Relaxed crystal structures

ReO2 (Fm-3m), relaxed in PBE:
{"group": "Fm-3m", "cell": {"a": 4.899}, "sites": [["Re", "4a", 0, 0, 0], ["O", "8c", 0.25, 0.25, 0.25]]}

ReO2 (Fm-3m), no spin, relaxed in PBE:
{"group": "Fm-3m", "cell": {"a": 4.892}, "sites": [["Re", "4a", 0, 0, 0], ["O", "8c", 0.25, 0.25, 0.25]]}

ReO2 (Pa-3), relaxed in PBE:
{"group": "Pa-3", "cell": {"a": 4.979}, "sites": [["Re", "4a", 0, 0, 0], ["O", "8c", 0.3453, 0.3453, 0.3453]]}

ReO (Pm-3m), relaxed in PBE:
{"group": "Pm-3m", "cell": {"a": 4.099}, "sites": [["Re", "3c", 0, 0.5, 0.5], ["O", "3d", 0.5, 0, 0]]}

Re2O3 (R-3c), relaxed in PBE:
{"group": "R-3c", "cell": {"a": 4.596, "c": 17.385}, "sites": [["Re", "12c", 0, 0, 0.3403], ["O", "18e", 0.3214, 0, 0.25]]}

W2O3 (R-3c), no spin, relaxed in PBE:
{"group": "R-3c", "cell": {"a": 4.649, "c": 17.322}, "sites": [["W", "12c", 0, 0, 0.3367], ["O", "18e", 0.3302, 0, 0.25]]}

ReO2 (I4/mcm), relaxed in PBE:
{"group": "I4/mcm", "cell": {"a": 4.85, "c": 5.115}, "sites": [["Re", "4a", 0, 0, 0.25], ["O", "8h", 0.2224, 0.7224, 0]]}

TaO2 (I4/mcm), no spin, relaxed in PBE:
{"group": "I4/mcm", "cell": {"a": 4.868, "c": 5.154}, "sites": [["Ta", "4a", 0, 0, 0.25], ["O", "8h", 0.198, 0.698, 0]]}
